Relaxed structures from a DFT study of interstitial C at the Si core of the basal 30° Shockley partial in SiC (P63mc)

They can include metastable forms and reference structures, such as a clean host or a free molecule. Learned potentials proposed many of the starting structures, and made any amorphous part.

The defect in the perfect supercell (C449Si448, net moment 2 μB), relaxed in r2SCAN:
897
Lattice="18.6574 -20.1532 -1.5388 18.6574 20.1532 1.5388 0 0 12.3107" pbc="T T T"
Si 17.742 -17.603 0
C 17.754 -15.717 0
Si 15.979 -15.103 0
Si 21.317 -15.119 0
C 15.985 -13.217 0
C 21.321 -13.23 0
Si 14.209 -12.59 0
Si 19.544 -12.594 0
Si 24.877 -12.599 0
C 14.213 -10.697 0
C 19.546 -10.7 0
C 24.877 -10.704 0
Si 10.661 -10.078 0
Si 15.991 -10.074 0
Si 21.323 -10.078 0
Si 26.653 -10.079 0
C 10.666 -8.19 -0.001
C 15.994 -8.186 0
C 21.324 -8.19 0
C 26.653 -8.191 0
Si 7.117 -7.567 -0.002
Si 12.442 -7.557 0
Si 17.771 -7.557 0
Si 23.1 -7.56 0
Si 28.43 -7.559 0
C 7.127 -5.674 -0.003
C 12.446 -5.663 0
C 17.772 -5.663 0
C 23.1 -5.665 0
C 28.428 -5.664 0
Si 5.354 -5.057 0
Si 10.671 -5.041 -0.001
Si 15.996 -5.039 0
Si 21.324 -5.04 0
Si 26.651 -5.041 0
Si 31.982 -5.037 0
C 5.369 -3.169 -0.005
C 10.675 -3.153 -0.001
C 15.997 -3.15 0
C 21.323 -3.152 0
C 26.649 -3.152 0
C 31.977 -3.148 -0.001
Si 3.596 -2.551 -0.001
Si 8.901 -2.523 -0.002
Si 14.222 -2.519 0
Si 19.547 -2.52 0
Si 24.872 -2.521 0
Si 30.199 -2.519 -0.001
C 3.664 -0.645 -0.044
C 8.903 -0.628 -0.003
C 14.221 -0.625 0
C 19.545 -0.626 0
C 24.869 -0.626 0
C 30.186 -0.624 -0.002
Si 10.675 -0.002 -0.001
Si 15.996 -0.001 0
Si 21.32 -0.002 0
Si 26.643 -0.002 0
Si 20.42 -17.646 1.544
C 15.094 -15.73 1.541
C 20.428 -15.746 1.536
Si 18.648 -15.109 1.542
C 13.321 -13.222 1.539
C 18.655 -13.222 1.54
C 23.987 -13.231 1.538
Si 16.876 -12.59 1.539
Si 22.21 -12.598 1.538
C 11.549 -10.7 1.539
C 16.88 -10.697 1.539
C 22.211 -10.703 1.539
Si 13.325 -10.074 1.539
Si 18.658 -10.075 1.539
Si 23.988 -10.08 1.539
C 8.003 -8.195 1.539
C 13.329 -8.187 1.539
C 18.659 -8.188 1.539
C 23.988 -8.191 1.539
C 29.319 -8.189 1.539
Si 9.779 -7.561 1.539
Si 15.106 -7.556 1.539
Si 20.436 -7.558 1.539
Si 25.765 -7.56 1.539
C 9.785 -5.667 1.539
C 15.109 -5.662 1.539
C 20.436 -5.664 1.539
C 25.764 -5.665 1.539
C 31.094 -5.662 1.539
Si 8.011 -5.047 1.539
Si 13.333 -5.039 1.539
Si 18.66 -5.039 1.539
Si 23.987 -5.041 1.539
Si 29.316 -5.04 1.539
C 8.018 -3.158 1.539
C 13.335 -3.151 1.539
C 18.66 -3.151 1.539
C 23.986 -3.152 1.539
C 29.313 -3.151 1.539
Si 6.246 -2.53 1.539
Si 11.56 -2.521 1.539
Si 16.884 -2.519 1.539
Si 22.21 -2.521 1.539
Si 27.536 -2.52 1.539
Si 32.862 -2.515 1.539
C 1.434 -1.008 1.539
C 6.256 -0.631 1.539
C 11.56 -0.626 1.539
C 16.883 -0.625 1.539
C 22.207 -0.626 1.539
C 27.529 -0.626 1.539
C 32.833 -0.62 1.539
C 0.278 -0.287 1.539
Si 2.919 -0.026 1.539
Si 8.023 -0.004 1.539
Si 13.335 -0.001 1.539
Si 18.658 -0.001 1.539
Si 23.983 -0.002 1.539
Si 29.303 0 1.539
Si 34.598 0.006 1.539
C 2.659 1.851 1.539
C 8.008 1.886 1.539
C 13.332 1.888 1.539
C 18.657 1.887 1.539
C 23.983 1.886 1.539
C 29.308 1.889 1.539
C 34.63 1.896 1.539
Si 4.449 2.514 1.539
Si 9.782 2.519 1.539
Si 15.107 2.519 1.539
Si 20.433 2.518 1.539
Si 25.759 2.518 1.539
Si 31.083 2.522 1.539
C 4.439 4.407 1.539
C 9.777 4.414 1.539
C 15.105 4.414 1.539
C 20.433 4.412 1.539
C 25.761 4.412 1.539
C 31.088 4.417 1.539
Si 7.999 5.037 1.539
Si 13.329 5.038 1.539
Si 18.657 5.036 1.539
Si 23.985 5.035 1.539
Si 29.312 5.039 1.539
C 7.997 6.925 1.539
C 13.327 6.926 1.539
C 18.657 6.925 1.539
C 23.987 6.923 1.538
C 29.315 6.927 1.539
Si 11.551 7.557 1.539
Si 16.88 7.556 1.539
Si 22.21 7.553 1.538
Si 27.539 7.555 1.539
C 16.88 9.45 1.539
C 22.213 9.446 1.538
C 27.542 9.449 1.538
C 11.55 9.452 1.539
Si 13.327 10.076 1.539
Si 18.658 10.071 1.539
Si 23.992 10.065 1.535
C 23.999 11.948 1.532
C 13.327 11.965 1.539
C 18.658 11.958 1.538
Si 15.104 12.597 1.539
Si 20.438 12.581 1.536
C 15.103 14.493 1.539
C 20.442 14.47 1.539
Si 18.657 15.093 1.534
C 18.66 16.983 1.545
Si 16.877 17.643 1.54
C 18.608 -18.179 1.583
Si 17.735 -17.581 3.111
C 17.75 -15.703 3.093
Si 15.975 -15.097 3.083
Si 21.319 -15.119 3.075
C 15.983 -13.213 3.079
C 21.32 -13.229 3.077
Si 14.208 -12.588 3.078
Si 19.545 -12.592 3.078
Si 24.876 -12.599 3.077
C 14.213 -10.695 3.078
C 19.546 -10.699 3.078
C 24.876 -10.704 3.077
Si 10.661 -10.078 3.078
Si 15.991 -10.074 3.078
Si 21.323 -10.078 3.077
Si 26.653 -10.079 3.078
C 10.666 -8.19 3.078
C 15.994 -8.186 3.078
C 21.324 -8.19 3.078
C 26.653 -8.191 3.078
Si 7.117 -7.567 3.079
Si 12.442 -7.557 3.078
Si 17.771 -7.556 3.078
Si 23.1 -7.559 3.078
Si 28.43 -7.559 3.078
C 7.127 -5.674 3.08
C 12.446 -5.663 3.078
C 17.772 -5.662 3.078
C 23.1 -5.665 3.078
C 28.428 -5.664 3.078
Si 5.354 -5.057 3.078
Si 10.671 -5.041 3.079
Si 15.996 -5.039 3.078
Si 21.324 -5.04 3.078
Si 26.651 -5.041 3.078
Si 31.982 -5.037 3.078
C 5.369 -3.169 3.082
C 10.675 -3.153 3.079
C 15.997 -3.15 3.078
C 21.323 -3.152 3.078
C 26.649 -3.152 3.078
C 31.977 -3.148 3.079
Si 3.596 -2.551 3.078
Si 8.9 -2.523 3.08
Si 14.222 -2.519 3.078
Si 19.547 -2.52 3.078
Si 24.872 -2.521 3.078
Si 30.199 -2.519 3.078
C 3.664 -0.645 3.121
C 8.903 -0.628 3.081
C 14.221 -0.625 3.078
C 19.545 -0.626 3.078
C 24.869 -0.626 3.078
C 30.186 -0.624 3.079
C 35.412 -0.615 3.131
Si 5.403 -0.006 3.102
Si 10.675 -0.002 3.079
Si 15.996 -0.001 3.078
Si 21.32 -0.002 3.078
Si 26.644 -0.002 3.078
Si 31.956 0.002 3.083
C 5.345 1.884 3.079
C 10.669 1.888 3.079
C 15.995 1.888 3.078
C 21.32 1.886 3.078
C 26.645 1.887 3.078
C 31.969 1.892 3.08
Si 7.119 2.52 3.078
Si 12.444 2.519 3.078
Si 17.77 2.519 3.078
Si 23.096 2.517 3.078
Si 28.421 2.519 3.078
Si 33.744 2.528 3.083
C 7.111 4.413 3.078
C 12.441 4.414 3.078
C 17.769 4.413 3.078
C 23.097 4.412 3.078
C 28.424 4.414 3.078
Si 5.331 5.033 3.078
Si 10.664 5.038 3.078
Si 15.993 5.037 3.078
Si 21.321 5.035 3.078
Si 26.649 5.036 3.078
Si 31.975 5.043 3.078
C 10.662 6.926 3.078
C 15.992 6.925 3.078
C 21.322 6.923 3.078
C 26.651 6.924 3.078
Si 8.885 7.556 3.078
Si 14.215 7.557 3.078
Si 19.545 7.554 3.078
Si 24.875 7.553 3.078
Si 30.203 7.559 3.078
C 19.547 9.448 3.078
C 24.878 9.446 3.078
C 8.885 9.451 3.078
C 14.215 9.451 3.078
Si 10.662 10.075 3.078
Si 15.992 10.074 3.078
Si 21.325 10.067 3.078
Si 26.655 10.071 3.078
C 15.991 11.963 3.078
C 21.331 11.954 3.078
Si 12.438 12.596 3.078
Si 17.769 12.589 3.078
Si 23.122 12.563 3.078
C 23.147 14.437 3.078
C 17.768 14.482 3.078
Si 21.38 15.032 3.078
Si 15.993 15.119 3.078
C 21.44 16.867 3.078
C 15.988 17.014 3.078
Si 19.666 17.418 3.078
Si 37.117 0.119 3.203
C 18.644 -18.254 4.62
Si 20.427 -17.634 4.616
C 15.089 -15.727 4.62
C 20.427 -15.738 4.615
Si 18.651 -15.099 4.622
C 13.32 -13.221 4.617
C 18.656 -13.215 4.619
C 23.987 -13.23 4.616
Si 16.877 -12.587 4.617
Si 22.21 -12.598 4.616
C 11.549 -10.699 4.617
C 16.88 -10.695 4.617
C 22.211 -10.703 4.616
Si 13.325 -10.074 4.617
Si 18.658 -10.074 4.616
Si 23.988 -10.08 4.616
C 8.002 -8.193 4.619
C 13.329 -8.187 4.617
C 18.659 -8.187 4.616
C 23.988 -8.191 4.616
C 29.318 -8.189 4.617
Si 9.779 -7.56 4.618
Si 15.106 -7.556 4.617
Si 20.436 -7.558 4.616
Si 25.765 -7.56 4.616
C 9.784 -5.666 4.618
C 15.109 -5.662 4.617
C 20.436 -5.663 4.616
C 25.764 -5.665 4.616
C 31.094 -5.663 4.617
Si 8.009 -5.044 4.619
Si 13.333 -5.039 4.617
Si 18.66 -5.039 4.617
Si 23.987 -5.041 4.616
Si 29.316 -5.04 4.617
C 8.016 -3.156 4.62
C 13.335 -3.151 4.617
C 18.66 -3.151 4.617
C 23.985 -3.152 4.616
C 29.312 -3.151 4.617
Si 6.243 -2.527 4.621
Si 11.56 -2.52 4.618
Si 16.884 -2.519 4.617
Si 22.21 -2.521 4.616
Si 27.535 -2.521 4.617
Si 32.863 -2.518 4.62
C 0.864 -0.605 4.589
C 6.263 -0.631 4.637
C 11.561 -0.625 4.618
C 16.884 -0.625 4.617
C 22.207 -0.626 4.616
C 27.528 -0.626 4.617
C 32.819 -0.622 4.636
Si 2.67 -0.004 4.598
Si 8.025 -0.003 4.627
Si 13.335 -0.001 4.617
Si 18.659 -0.001 4.617
Si 23.982 -0.002 4.616
Si 29.301 0 4.619
C 2.663 1.883 4.614
C 8.006 1.887 4.618
C 13.332 1.888 4.617
C 18.658 1.887 4.617
C 23.983 1.886 4.616
C 29.306 1.889 4.617
C 34.622 1.904 4.631
Si 4.444 2.514 4.615
Si 9.781 2.519 4.618
Si 15.107 2.519 4.617
Si 20.433 2.518 4.617
Si 25.758 2.518 4.616
Si 31.081 2.523 4.618
C 4.44 4.41 4.616
C 9.776 4.414 4.617
C 15.105 4.414 4.617
C 20.433 4.412 4.617
C 25.76 4.412 4.616
C 31.087 4.418 4.617
Si 7.998 5.036 4.617
Si 13.329 5.038 4.617
Si 18.657 5.036 4.617
Si 23.985 5.035 4.617
Si 29.311 5.039 4.617
C 7.997 6.925 4.617
C 13.327 6.926 4.617
C 18.657 6.925 4.617
C 23.986 6.923 4.617
C 29.315 6.927 4.617
Si 11.551 7.557 4.617
Si 16.88 7.556 4.617
Si 22.21 7.553 4.617
Si 27.539 7.556 4.617
C 16.88 9.45 4.617
C 22.213 9.446 4.618
C 27.542 9.45 4.617
C 11.55 9.452 4.617
Si 13.327 10.076 4.617
Si 18.658 10.071 4.617
Si 23.992 10.065 4.62
C 23.999 11.948 4.623
C 13.327 11.965 4.617
C 18.658 11.958 4.617
Si 15.104 12.597 4.616
Si 20.438 12.581 4.619
C 15.103 14.493 4.616
C 20.442 14.47 4.617
Si 18.657 15.093 4.621
C 18.66 16.983 4.611
Si 16.877 17.643 4.615
Si 34.575 0.01 4.655
C 21.327 17.005 6.15
Si 19.545 17.643 6.134
Si 17.756 -17.624 6.155
C 17.759 -15.729 6.155
Si 15.982 -15.105 6.155
Si 21.319 -15.116 6.155
C 15.988 -13.218 6.155
C 21.321 -13.227 6.155
Si 14.21 -12.59 6.155
Si 19.546 -12.587 6.155
Si 24.876 -12.599 6.155
C 14.214 -10.697 6.155
C 19.547 -10.695 6.155
C 24.876 -10.704 6.155
Si 10.661 -10.077 6.156
Si 15.992 -10.073 6.155
Si 21.324 -10.077 6.155
Si 26.653 -10.079 6.155
C 10.665 -8.189 6.157
C 15.994 -8.186 6.155
C 21.324 -8.189 6.155
C 26.653 -8.191 6.155
Si 7.112 -7.56 6.156
Si 12.442 -7.556 6.156
Si 17.771 -7.556 6.155
Si 23.101 -7.559 6.155
Si 28.429 -7.559 6.155
C 7.114 -5.665 6.155
C 12.445 -5.663 6.156
C 17.773 -5.662 6.155
C 23.1 -5.665 6.155
C 28.428 -5.665 6.155
Si 5.336 -5.042 6.155
Si 10.67 -5.04 6.157
Si 15.997 -5.038 6.155
Si 21.324 -5.04 6.155
Si 26.651 -5.041 6.155
Si 31.981 -5.04 6.156
C 5.337 -3.152 6.154
C 10.674 -3.152 6.157
C 15.998 -3.15 6.155
C 21.323 -3.152 6.155
C 26.648 -3.153 6.155
C 31.976 -3.151 6.157
Si 3.557 -2.52 6.153
Si 8.899 -2.522 6.158
Si 14.223 -2.519 6.156
Si 19.547 -2.52 6.155
Si 24.872 -2.521 6.155
Si 30.197 -2.52 6.157
C 3.55 -0.625 6.151
C 8.905 -0.627 6.163
C 14.223 -0.625 6.155
C 19.545 -0.626 6.155
C 24.867 -0.627 6.155
C 30.18 -0.625 6.162
C 35.52 -0.617 6.159
Si 5.337 -0.006 6.155
Si 10.676 -0.001 6.159
Si 15.997 -0.001 6.155
Si 21.32 -0.002 6.155
Si 26.64 -0.002 6.155
Si 31.948 0.003 6.167
Si 37.302 0.008 6.158
C 5.332 1.884 6.155
C 10.668 1.888 6.157
C 15.995 1.888 6.156
C 21.32 1.886 6.155
C 26.643 1.887 6.155
C 31.962 1.894 6.16
Si 7.111 2.516 6.155
Si 12.444 2.519 6.156
Si 17.77 2.519 6.156
Si 23.096 2.517 6.155
Si 28.418 2.52 6.155
Si 33.736 2.533 6.162
C 7.108 4.411 6.155
C 12.441 4.414 6.156
C 17.769 4.413 6.156
C 23.097 4.412 6.155
C 28.423 4.415 6.155
Si 5.33 5.034 6.155
Si 10.664 5.037 6.156
Si 15.993 5.037 6.156
Si 21.321 5.035 6.156
Si 26.647 5.037 6.155
Si 31.971 5.045 6.157
C 10.662 6.926 6.156
C 15.992 6.926 6.156
C 21.322 6.923 6.156
C 26.651 6.924 6.156
Si 8.885 7.556 6.156
Si 14.216 7.557 6.156
Si 19.545 7.555 6.156
Si 24.875 7.553 6.157
Si 30.202 7.56 6.156
C 19.547 9.449 6.156
C 24.879 9.445 6.158
C 8.885 9.45 6.155
C 14.215 9.452 6.155
Si 10.661 10.075 6.155
Si 15.992 10.075 6.155
Si 21.325 10.07 6.157
Si 26.655 10.072 6.157
C 15.992 11.964 6.155
C 21.327 11.957 6.158
Si 12.438 12.596 6.155
Si 17.769 12.591 6.157
Si 23.104 12.589 6.155
C 17.768 14.484 6.159
C 23.107 14.485 6.154
Si 15.991 15.115 6.157
Si 21.327 15.11 6.152
C 15.989 17.003 6.155
C 18.644 -18.254 7.69
Si 20.427 -17.634 7.695
C 15.089 -15.727 7.69
C 20.427 -15.738 7.695
Si 18.651 -15.099 7.688
C 13.321 -13.221 7.694
C 18.656 -13.215 7.691
C 23.987 -13.23 7.694
Si 16.877 -12.587 7.694
Si 22.21 -12.598 7.695
C 11.549 -10.699 7.694
C 16.88 -10.695 7.694
C 22.211 -10.703 7.694
Si 13.326 -10.074 7.694
Si 18.658 -10.074 7.694
Si 23.988 -10.08 7.694
C 8 -8.19 7.694
C 13.33 -8.187 7.694
C 18.659 -8.187 7.694
C 23.988 -8.191 7.694
C 29.318 -8.19 7.694
Si 9.777 -7.558 7.694
Si 15.106 -7.556 7.694
Si 20.436 -7.558 7.694
Si 25.765 -7.56 7.694
C 9.779 -5.664 7.694
C 15.109 -5.662 7.694
C 20.436 -5.664 7.694
C 25.764 -5.665 7.694
C 31.092 -5.664 7.694
Si 8.002 -5.041 7.694
Si 13.334 -5.039 7.694
Si 18.66 -5.039 7.694
Si 23.987 -5.041 7.694
Si 29.315 -5.041 7.694
C 8.004 -3.152 7.694
C 13.336 -3.151 7.694
C 18.66 -3.151 7.694
C 23.985 -3.152 7.694
C 29.31 -3.153 7.694
Si 6.225 -2.522 7.694
Si 11.562 -2.52 7.694
Si 16.885 -2.519 7.694
Si 22.209 -2.521 7.694
Si 27.534 -2.521 7.694
Si 32.865 -2.517 7.694
C 0.882 -0.619 7.694
C 6.223 -0.627 7.694
C 11.565 -0.625 7.694
C 16.884 -0.625 7.694
C 22.207 -0.626 7.694
C 27.523 -0.626 7.694
C 32.854 -0.621 7.694
Si 2.665 -0.001 7.694
Si 8.005 -0.004 7.694
Si 13.337 -0.001 7.694
Si 18.659 -0.001 7.694
Si 23.982 -0.002 7.694
Si 29.293 0 7.694
Si 34.632 0.007 7.694
C 2.661 1.888 7.694
C 8 1.885 7.694
C 13.332 1.888 7.694
C 18.658 1.887 7.694
C 23.982 1.886 7.694
C 29.301 1.89 7.694
C 34.633 1.898 7.694
Si 4.441 2.516 7.694
Si 9.778 2.518 7.694
Si 15.108 2.519 7.694
Si 20.433 2.518 7.694
Si 25.757 2.518 7.694
Si 31.075 2.526 7.694
C 4.44 4.411 7.694
C 9.774 4.413 7.694
C 15.105 4.414 7.694
C 20.433 4.412 7.694
C 25.76 4.412 7.694
C 31.083 4.42 7.694
Si 7.997 5.035 7.694
Si 13.329 5.038 7.694
Si 18.657 5.037 7.694
Si 23.984 5.035 7.694
Si 29.308 5.041 7.694
C 7.996 6.924 7.694
C 13.328 6.926 7.694
C 18.657 6.925 7.694
C 23.986 6.923 7.695
C 29.313 6.928 7.694
Si 11.55 7.557 7.694
Si 16.881 7.557 7.694
Si 22.21 7.554 7.695
Si 27.538 7.557 7.695
C 22.212 9.448 7.695
C 11.55 9.452 7.694
C 16.881 9.452 7.694
C 27.542 9.45 7.695
Si 13.327 10.076 7.694
Si 18.659 10.074 7.695
Si 23.99 10.072 7.695
C 13.326 11.964 7.694
C 18.66 11.963 7.695
C 23.992 11.962 7.695
Si 15.103 12.596 7.694
Si 20.437 12.594 7.694
C 15.102 14.491 7.695
C 20.437 14.491 7.693
Si 18.66 15.119 7.692
C 18.659 17.012 7.687
Si 16.876 17.637 7.693
Si 17.735 -17.581 9.2
C 17.75 -15.703 9.217
Si 15.975 -15.097 9.228
Si 21.319 -15.119 9.235
C 15.984 -13.213 9.232
C 21.32 -13.229 9.234
Si 14.208 -12.588 9.233
Si 19.545 -12.592 9.233
Si 24.876 -12.599 9.233
C 14.213 -10.695 9.233
C 19.546 -10.699 9.233
C 24.876 -10.704 9.233
Si 10.662 -10.077 9.233
Si 15.991 -10.074 9.233
Si 21.323 -10.078 9.233
Si 26.653 -10.079 9.233
C 10.665 -8.189 9.232
C 15.994 -8.186 9.233
C 21.324 -8.19 9.233
C 26.653 -8.191 9.233
Si 7.112 -7.56 9.233
Si 12.442 -7.557 9.233
Si 17.771 -7.556 9.233
Si 23.1 -7.559 9.233
Si 28.429 -7.559 9.233
C 7.114 -5.665 9.233
C 12.446 -5.663 9.232
C 17.772 -5.662 9.233
C 23.1 -5.665 9.233
C 28.428 -5.665 9.233
Si 5.336 -5.042 9.234
Si 10.67 -5.04 9.232
Si 15.997 -5.038 9.233
Si 21.324 -5.04 9.233
Si 26.651 -5.041 9.233
Si 31.981 -5.04 9.232
C 5.337 -3.152 9.234
C 10.674 -3.152 9.231
C 15.998 -3.15 9.233
C 21.323 -3.152 9.233
C 26.648 -3.153 9.233
C 31.976 -3.151 9.231
Si 3.557 -2.52 9.235
Si 8.899 -2.522 9.23
Si 14.223 -2.519 9.233
Si 19.547 -2.52 9.233
Si 24.872 -2.521 9.233
Si 30.197 -2.52 9.231
C 3.55 -0.625 9.237
C 8.905 -0.627 9.226
C 14.223 -0.625 9.233
C 19.545 -0.626 9.233
C 24.867 -0.627 9.233
C 30.18 -0.625 9.227
C 35.52 -0.617 9.229
Si 5.337 -0.006 9.234
Si 10.676 -0.001 9.23
Si 15.997 -0.001 9.233
Si 21.32 -0.002 9.233
Si 26.64 -0.002 9.233
Si 31.948 0.003 9.222
Si 37.302 0.008 9.23
C 5.332 1.884 9.234
C 10.668 1.888 9.232
C 15.995 1.888 9.233
C 21.32 1.886 9.233
C 26.643 1.887 9.233
C 31.962 1.894 9.228
Si 7.111 2.516 9.233
Si 12.444 2.519 9.233
Si 17.77 2.519 9.233
Si 23.096 2.517 9.233
Si 28.418 2.52 9.233
Si 33.736 2.533 9.226
C 7.108 4.411 9.233
C 12.441 4.414 9.233
C 17.769 4.413 9.233
C 23.097 4.411 9.233
C 28.422 4.415 9.233
Si 5.33 5.034 9.233
Si 10.664 5.037 9.233
Si 15.993 5.038 9.233
Si 21.321 5.036 9.233
Si 26.647 5.037 9.233
Si 31.971 5.045 9.232
C 10.662 6.926 9.233
C 15.992 6.926 9.233
C 21.321 6.924 9.233
C 26.65 6.925 9.233
Si 8.885 7.556 9.233
Si 14.216 7.558 9.233
Si 19.546 7.556 9.233
Si 24.874 7.555 9.233
Si 30.202 7.56 9.233
C 24.877 9.45 9.233
C 8.884 9.45 9.233
C 14.216 9.453 9.233
C 19.547 9.45 9.233
Si 10.661 10.075 9.233
Si 15.993 10.077 9.233
Si 21.324 10.074 9.233
Si 26.654 10.074 9.233
C 15.993 11.966 9.233
C 21.325 11.964 9.233
Si 12.437 12.595 9.233
Si 17.771 12.598 9.233
Si 23.103 12.594 9.233
C 17.771 14.495 9.233
C 23.104 14.489 9.233
Si 15.991 15.116 9.233
Si 21.326 15.115 9.233
C 15.988 17.006 9.233
C 21.325 17.004 9.233
Si 19.545 17.636 9.233
C 18.608 -18.179 10.727
Si 34.575 0.01 10.733
Si 20.42 -17.646 10.766
C 15.094 -15.73 10.77
C 20.428 -15.746 10.775
Si 18.648 -15.109 10.768
C 13.321 -13.222 10.772
C 18.655 -13.222 10.771
C 23.987 -13.231 10.772
Si 16.877 -12.59 10.771
Si 22.21 -12.598 10.772
C 11.549 -10.7 10.772
C 16.88 -10.697 10.772
C 22.211 -10.703 10.772
Si 13.325 -10.074 10.772
Si 18.658 -10.075 10.772
Si 23.988 -10.08 10.772
C 8.002 -8.194 10.769
C 13.329 -8.187 10.772
C 18.659 -8.188 10.772
C 23.988 -8.191 10.772
C 29.318 -8.189 10.772
Si 9.779 -7.56 10.771
Si 15.106 -7.556 10.772
Si 20.436 -7.558 10.772
Si 25.765 -7.56 10.772
C 9.784 -5.666 10.77
C 15.109 -5.662 10.772
C 20.436 -5.664 10.772
C 25.764 -5.665 10.772
C 31.094 -5.663 10.772
Si 8.009 -5.044 10.77
Si 13.333 -5.039 10.772
Si 18.66 -5.039 10.772
Si 23.987 -5.041 10.772
Si 29.316 -5.04 10.772
C 8.016 -3.156 10.768
C 13.335 -3.151 10.771
C 18.66 -3.151 10.772
C 23.985 -3.153 10.772
C 29.312 -3.151 10.771
Si 6.243 -2.527 10.767
Si 11.56 -2.52 10.771
Si 16.884 -2.519 10.772
Si 22.21 -2.521 10.772
Si 27.535 -2.521 10.772
Si 32.863 -2.518 10.768
C 0.864 -0.605 10.799
C 6.263 -0.632 10.751
C 11.561 -0.625 10.77
C 16.884 -0.625 10.772
C 22.207 -0.626 10.772
C 27.528 -0.626 10.771
C 32.819 -0.622 10.752
Si 2.67 -0.004 10.79
Si 8.025 -0.003 10.762
Si 13.335 -0.001 10.771
Si 18.659 -0.001 10.772
Si 23.982 -0.002 10.772
Si 29.301 0 10.77
C 2.663 1.883 10.774
C 8.006 1.887 10.77
C 13.332 1.888 10.772
C 18.658 1.887 10.772
C 23.983 1.886 10.772
C 29.306 1.889 10.771
C 34.622 1.904 10.757
Si 4.444 2.514 10.773
Si 9.781 2.519 10.771
Si 15.107 2.519 10.772
Si 20.433 2.518 10.772
Si 25.758 2.518 10.772
Si 31.081 2.523 10.77
C 4.44 4.409 10.773
C 9.776 4.414 10.772
C 15.105 4.414 10.772
C 20.433 4.412 10.772
C 25.76 4.412 10.772
C 31.087 4.418 10.771
Si 7.998 5.036 10.771
Si 13.329 5.038 10.772
Si 18.657 5.037 10.772
Si 23.984 5.035 10.772
Si 29.311 5.039 10.772
C 7.996 6.925 10.772
C 13.327 6.926 10.772
C 18.657 6.925 10.772
C 23.986 6.923 10.771
C 29.315 6.927 10.772
Si 11.55 7.557 10.772
Si 16.881 7.557 10.772
Si 22.21 7.554 10.771
Si 27.539 7.556 10.771
C 22.213 9.448 10.771
C 11.55 9.452 10.772
C 16.881 9.452 10.772
C 27.543 9.45 10.771
Si 13.327 10.076 10.772
Si 18.659 10.074 10.771
Si 23.99 10.072 10.771
C 13.326 11.964 10.772
C 18.66 11.963 10.771
C 23.992 11.961 10.771
Si 15.103 12.596 10.771
Si 20.437 12.594 10.772
C 15.102 14.491 10.771
C 20.437 14.491 10.773
Si 18.66 15.119 10.773
C 18.659 17.012 10.779
Si 16.876 17.637 10.773
Si 37.116 0.119 12.185
C 35.412 -0.615 12.257
Si 5.403 -0.006 12.286
Si 31.956 0.002 12.306
C 5.345 1.884 12.309
C 10.669 1.888 12.31
C 15.995 1.888 12.311
C 21.32 1.886 12.311
C 26.645 1.887 12.311
C 31.969 1.892 12.308
Si 7.119 2.52 12.31
Si 12.444 2.519 12.311
Si 17.77 2.519 12.311
Si 23.096 2.517 12.311
Si 28.421 2.519 12.311
Si 33.744 2.528 12.305
C 7.111 4.413 12.311
C 12.441 4.414 12.311
C 17.769 4.413 12.311
C 23.097 4.412 12.311
C 28.424 4.414 12.311
Si 5.331 5.033 12.31
Si 10.664 5.038 12.311
Si 15.993 5.037 12.311
Si 21.321 5.035 12.311
Si 26.649 5.036 12.311
Si 31.975 5.043 12.31
C 10.662 6.926 12.311
C 15.992 6.926 12.311
C 21.322 6.923 12.31
C 26.651 6.924 12.31
Si 8.885 7.556 12.31
Si 14.216 7.557 12.311
Si 19.545 7.555 12.31
Si 24.875 7.553 12.309
Si 30.203 7.559 12.311
C 19.547 9.449 12.31
C 24.879 9.445 12.308
C 8.885 9.451 12.311
C 14.215 9.452 12.311
Si 10.662 10.075 12.311
Si 15.992 10.075 12.311
Si 21.325 10.07 12.309
Si 26.655 10.072 12.309
C 15.992 11.964 12.311
C 21.327 11.957 12.308
Si 12.438 12.596 12.311
Si 17.769 12.591 12.309
Si 23.104 12.589 12.311
C 17.768 14.484 12.306
C 23.107 14.485 12.312
Si 15.991 15.115 12.309
Si 21.327 15.11 12.314
C 15.989 17.003 12.311
C 21.327 17.005 12.316
Si 19.545 17.643 12.332
